Relaxed structures: R-3m NaN3(01-12) on Pbca HfO2(010)

4 cells of NaN3(01-12) on 3 of HfO2(010), with [2-1-10] along [10-1]; the film is strained by +2.9% and −1.7% in the plane and +0.7% along its normal. The learned potential PET-MAD placed the film on the substrate, for up to three pairs of terminations. DFT then relaxed up to 6 Å on each side of the interface, with the rest of the substrate held and the rest of the film rigid, and the same atoms of each slab alone.

The interface (48 Hf, 84 N, 28 Na and 96 O atoms), relaxed in r2SCAN+rVV10:
256
Lattice="5.037 5.2138 0 -10.074 5.2138 0 0 0 53.76" pbc="T T F"
O -2.98 3.417 7.377
O 2.057 3.417 7.377
O -5.501 4.408 7.38
O -0.464 4.408 7.38
O -2.98 8.63 7.377
O -5.501 9.621 7.38
Hf -1.346 2.945 8.385
Hf -8.902 4.876 8.384
Hf -3.865 4.876 8.384
Hf 1.172 4.876 8.384
Hf -6.383 8.159 8.385
Hf -1.346 8.159 8.385
O -0.033 1.41 9.193
O -7.588 6.411 9.193
O -2.551 6.411 9.193
O 2.486 6.411 9.193
O -5.07 6.624 9.193
O -0.033 6.624 9.193
O -7.517 3.921 9.805
O -4.999 3.901 9.806
O -2.48 3.921 9.805
O 0.038 3.9 9.806
O 2.557 3.92 9.805
O -4.999 9.114 9.806
Hf -3.766 2.375 10.641
Hf 1.271 2.375 10.641
Hf -6.284 5.445 10.641
Hf -1.247 5.445 10.641
Hf 3.79 5.445 10.641
Hf -3.766 7.589 10.641
O 0.634 0.657 11.583
O -1.885 1.951 11.585
O -4.403 5.871 11.583
O 0.634 5.871 11.583
O -6.922 7.165 11.585
O -1.885 7.165 11.585
O -4.382 3.249 12.399
O 0.655 3.249 12.399
O -6.901 4.573 12.399
O -1.864 4.573 12.399
O 3.173 4.573 12.399
O -4.382 8.463 12.399
Hf -1.23 2.79 13.34
Hf -8.786 5.031 13.34
Hf -3.749 5.031 13.34
Hf 1.288 5.031 13.34
Hf -6.267 8.004 13.34
Hf -1.23 8.004 13.34
O -0.012 1.242 14.254
O -2.531 1.365 14.254
O -5.049 6.456 14.254
O -0.012 6.456 14.254
O -7.568 6.579 14.254
O -2.531 6.578 14.254
O -2.506 3.849 14.723
O 2.531 3.849 14.723
O -5.025 3.972 14.723
O 0.012 3.972 14.723
O -2.506 9.063 14.723
O -5.025 9.185 14.723
Hf -3.807 2.424 15.637
Hf 1.23 2.424 15.637
Hf -6.325 5.397 15.637
Hf -1.288 5.397 15.637
Hf 3.749 5.397 15.637
Hf -3.807 7.638 15.637
O -0.662 1.962 16.571
O -8.218 5.859 16.571
O -3.181 5.859 16.571
O 1.856 5.859 16.571
O -5.699 7.176 16.571
O -0.662 7.176 16.571
O -3.181 3.252 17.39
O 1.856 3.252 17.39
O -5.699 4.569 17.39
O -0.662 4.569 17.39
O 4.375 4.569 17.39
O -3.181 8.466 17.39
Hf -1.288 2.79 18.324
Hf -8.844 5.031 18.324
Hf -3.807 5.031 18.324
Hf 1.23 5.031 18.324
Hf -6.325 8.004 18.324
Hf -1.288 8.004 18.324
O 0.012 1.365 19.238
O -7.543 6.456 19.238
O -2.506 6.456 19.238
O 2.531 6.456 19.238
O -5.025 6.579 19.238
O 0.012 6.578 19.238
O -5.049 3.849 19.707
O -0.012 3.849 19.707
O -7.568 3.972 19.707
O -2.531 3.972 19.707
O 2.506 3.972 19.707
O -5.049 9.063 19.707
Hf -3.749 2.424 20.621
Hf 1.288 2.424 20.621
Hf -6.267 5.397 20.621
Hf -1.23 5.397 20.621
Hf 3.807 5.397 20.621
Hf -3.749 7.638 20.621
O 0.681 5.843 21.533
O -4.369 5.851 21.549
O -1.847 7.187 21.537
O -1.87 1.961 21.564
O -9.432 5.866 21.577
O -6.889 7.177 21.573
O 0.635 3.245 22.371
O -4.406 3.267 22.37
O 3.165 4.543 22.37
O -6.916 4.581 22.377
O -1.863 4.567 22.385
O -4.369 8.474 22.382
Hf -1.231 2.792 23.304
Hf -8.8 5.018 23.349
Hf -3.784 5.006 23.302
Hf 1.291 4.971 23.285
Hf -1.276 8.068 23.287
Hf -6.252 8.03 23.359
O 0.001 6.487 24.076
O -2.509 6.574 24.122
O 0.023 1.305 24.219
O -7.523 6.544 24.213
O -5.001 6.475 24.186
O 2.52 6.497 24.188
O -2.54 3.767 24.694
O -0.014 4.01 24.733
O -5.042 9.246 24.733
O 2.506 3.855 24.774
O -5.059 3.974 24.759
O -2.529 9.042 24.771
Hf -1.369 5.479 25.431
Hf -3.886 2.288 25.459
Hf 1.239 2.349 25.644
Hf -6.316 5.506 25.654
Hf 3.74 5.551 25.651
Hf -3.787 7.518 25.68
O -3.055 5.811 26.447
O -5.541 7.124 26.506
O -0.423 1.844 26.619
O -7.987 6.054 26.649
O -0.441 6.817 26.553
O 2.177 6.406 26.745
N 1.262 3.689 27.627
N 4.16 4.419 27.569
N -5.671 4.636 27.776
N -3.177 8.181 27.86
N -4.779 4.055 28.276
Na -1.605 2.49 28.395
Na 0.612 6.086 28.395
N 1.792 3.114 28.505
N 4.404 5.036 28.537
Na -5.416 7.333 28.635
N -2.47 7.523 28.558
Na -8.001 5.262 28.684
N -3.907 3.474 28.793
N -1.796 6.898 29.256
N 2.342 2.538 29.356
N -0.363 0.428 29.499
N -1.104 3.366 30.778
N 1.371 5.935 30.763
N -7.403 4.753 30.971
N -4.867 7.36 30.967
Na -3.544 3.243 31.349
N 2.076 5.258 31.414
Na -1.085 5.891 31.39
N -0.409 2.699 31.451
N -6.695 3.985 31.504
N -4.189 6.566 31.5
Na -7.337 7.26 31.561
Na -4.814 9.884 31.557
N -5.984 3.217 32.038
N -3.511 5.767 32.032
N 0.287 2.025 32.111
N 2.787 4.584 32.06
N -3.144 2.685 33.74
N -0.625 5.292 33.74
N -6.922 6.596 33.74
N -4.403 9.203 33.74
Na 0.851 1.658 34.39
Na -5.445 2.962 34.39
Na 3.37 4.265 34.39
Na -2.927 5.568 34.39
N -2.24 2.481 34.459
N 0.279 5.088 34.459
N -6.018 6.391 34.459
N -3.499 8.998 34.459
N -1.339 2.287 35.184
N 1.179 4.894 35.184
N -5.117 6.198 35.184
N -2.598 8.805 35.184
N -2.677 4.809 36.614
N -8.974 6.113 36.614
N -0.159 7.416 36.614
N -6.455 8.72 36.614
Na -1.201 1.175 37.263
Na 1.318 3.782 37.263
N -1.774 4.605 37.333
Na -4.979 5.085 37.263
N -8.07 5.908 37.333
N 0.745 7.211 37.333
Na -2.46 7.692 37.263
N -5.551 8.515 37.333
N -3.391 1.804 38.058
N -0.873 4.411 38.058
N -7.169 5.715 38.058
N -4.65 8.322 38.058
N 1.567 3.023 39.487
N -4.729 4.326 39.487
N 4.085 5.63 39.487
N -2.211 6.933 39.487
Na -0.734 3.299 40.137
Na -7.031 4.603 40.137
Na 1.784 5.906 40.137
Na -4.512 7.209 40.137
N -0.048 0.211 40.206
N 2.471 2.818 40.206
N -3.826 4.122 40.206
N -1.307 6.729 40.206
N -2.925 3.929 40.931
N -9.221 5.232 40.931
N -0.406 6.535 40.931
N -6.702 7.839 40.931
N -0.08 3.251 42.537
N -6.377 4.555 42.537
N 2.438 5.858 42.537
N -3.858 7.162 42.537
N 0.654 2.505 43.071
N -5.642 3.808 43.071
N 3.173 5.112 43.071
N -3.123 6.415 43.071
Na -2.494 3.173 43.166
Na 0.024 5.78 43.166
Na -6.272 7.084 43.166
Na -3.753 9.691 43.166
N 1.383 1.761 43.601
N -4.913 3.065 43.601
N 3.902 4.368 43.601
N -2.394 5.672 43.601
N -2.127 2.847 45.643
N 0.391 5.454 45.643
N -5.905 6.758 45.643
N -3.387 9.364 45.643
N -1.393 1.998 46.006
Na -4.567 2.679 45.971
N 1.126 4.605 46.006
Na -2.049 5.286 45.971
N -5.17 5.908 46.006
Na -8.345 6.589 45.971
N -2.652 8.515 46.006
Na -5.826 9.196 45.971
N -0.669 1.158 46.366
N 1.849 3.765 46.366
N -4.447 5.068 46.366
N -1.929 7.675 46.366

The strained slab of R-3m NaN3(01-12) alone (84 N and 28 Na atoms), relaxed in r2SCAN+rVV10:
112
Lattice="5.037 5.2138 0 -10.074 5.2138 0 0 0 32" pbc="T T F"
N -5.361 5.325 6.948
N -2.843 7.931 6.947
N -1.592 1.408 6.951
N 0.926 4.015 6.952
N -0.868 0.563 7.302
N 1.651 3.17 7.303
Na -1.475 3.795 7.346
N -4.646 4.474 7.302
Na -7.764 5.103 7.343
Na 1.043 6.402 7.346
N -2.127 7.081 7.301
Na -5.246 7.71 7.343
N -3.92 3.611 7.654
N -1.402 6.219 7.654
N -7.689 7.527 7.651
N -5.17 10.134 7.652
N -1.137 3.456 9.714
N -7.426 4.763 9.711
N 1.382 6.063 9.714
N -4.908 7.37 9.711
Na -3.577 3.299 10.146
Na -1.058 5.906 10.146
Na -7.349 7.213 10.145
Na -4.83 9.82 10.145
N -0.436 2.663 10.214
N -6.732 3.967 10.214
N 2.082 5.27 10.214
N -4.214 6.574 10.214
N 0.269 1.867 10.716
N -6.033 3.166 10.717
N 2.788 4.474 10.716
N -3.515 5.773 10.717
N -3.139 2.706 12.435
N -0.62 5.313 12.435
N -6.917 6.616 12.435
N -4.398 9.223 12.435
Na 0.856 1.678 13.084
Na -5.44 2.982 13.084
Na 3.375 4.285 13.084
Na -2.922 5.589 13.084
N -2.235 2.501 13.153
N 0.283 5.108 13.153
N -6.013 6.411 13.153
N -3.494 9.018 13.153
N -1.334 2.308 13.879
N 1.184 4.915 13.879
N -5.112 6.218 13.879
N -2.594 8.825 13.879
N -2.673 4.83 15.308
N -8.969 6.133 15.308
N -0.154 7.437 15.308
N -6.45 8.74 15.308
Na -1.196 1.196 15.958
Na 1.323 3.802 15.958
N -1.769 4.625 16.027
Na -4.974 5.106 15.958
N -8.065 5.928 16.027
N 0.75 7.232 16.027
Na -2.455 7.713 15.958
N -5.546 8.535 16.027
N -3.386 1.825 16.752
N -0.868 4.432 16.752
N -7.164 5.735 16.752
N -4.646 8.342 16.752
N 1.572 3.043 18.182
N -4.724 4.347 18.182
N 4.09 5.65 18.182
N -2.206 6.954 18.182
Na -0.73 3.32 18.831
Na -7.026 4.623 18.831
Na 1.789 5.926 18.831
Na -4.507 7.23 18.831
N -0.043 0.232 18.901
N 2.476 2.839 18.901
N -3.821 4.142 18.901
N -1.302 6.749 18.901
N -2.92 3.949 19.626
N -9.216 5.252 19.626
N -0.401 6.556 19.626
N -6.697 7.859 19.626
N -0.075 3.272 21.232
N -6.372 4.575 21.232
N 2.443 5.879 21.232
N -3.853 7.182 21.232
N 0.659 2.525 21.765
N -5.637 3.829 21.765
N 3.178 5.132 21.765
N -3.119 6.436 21.765
Na -2.489 3.194 21.86
Na 0.029 5.801 21.86
Na -6.267 7.104 21.86
Na -3.748 9.711 21.86
N 1.388 1.782 22.296
N -4.908 3.085 22.296
N 3.907 4.389 22.296
N -2.39 5.692 22.296
N -2.123 2.868 24.337
N 0.396 5.474 24.337
N -5.9 6.778 24.337
N -3.382 9.385 24.337
N -1.388 2.018 24.7
Na -4.562 2.699 24.665
N 1.131 4.625 24.7
Na -2.044 5.306 24.665
N -5.166 5.928 24.7
Na -8.34 6.61 24.665
N -2.647 8.535 24.7
Na -5.821 9.216 24.665
N -0.664 1.178 25.06
N 1.854 3.785 25.06
N -4.442 5.089 25.06
N -1.924 7.696 25.06
